Relaxed surfaces of HfWTaSb (Cmcm)

Miller indices refer to the conventional cell with roughly a = 3.5 Å, b = 19.5 Å, c = 4.5 Å. A slab's termination, or an adsorbate's site, needn't be the most stable one. Unless it was free, the lattice is the bulk crystal's, which may come from another functional.

A (010) slab (4 Hf, 4 Sb, 4 Ta and 4 W atoms), relaxed in r2SCAN+rVV10:
16
Lattice="3.5353 0 0 0 4.4928 0 0 0 31.6335" pbc="T T F"
Sb 1.768 3.37 7.563
Hf 0 1.123 7.768
W 1.768 1.123 9.889
Ta 0 3.37 9.98
Ta 0 1.123 12.029
W 1.768 3.37 12.201
Sb 1.768 1.123 14.203
Hf 0 3.37 14.549
Hf 1.768 1.123 17.085
Sb 0 3.37 17.431
W 0 1.123 19.432
Ta 1.768 3.37 19.604
Ta 1.768 1.123 21.654
W 0 3.37 21.745
Hf 1.768 3.37 23.865
Sb 0 1.123 24.07
